Relaxed surfaces of YZrSn (I4/mmm)

Miller indices refer to the conventional cell with roughly a = 4.4 Å, c = 16.5 Å. A slab's termination, or an adsorbate's site, needn't be the most stable one. Unless it was free, the lattice is the bulk crystal's, which may come from another functional.

A (001) slab (4 Sn, 4 Y and 4 Zr atoms, net moment 4.7 μB), relaxed in r2SCAN:
12
Lattice="4.3732 0 0 0 4.3732 0 0 0 29.3535" pbc="T T F"
Y 0 0 7.817
Sn 2.187 2.187 8.301
Zr 2.187 0 10.526
Zr 0 2.187 10.526
Sn 2.187 2.187 12.707
Y 0 0 13.445
Y 2.187 2.187 15.909
Sn 0 0 16.647
Zr 2.187 0 18.827
Zr 0 2.187 18.827
Sn 0 0 21.053
Y 2.187 2.187 21.537
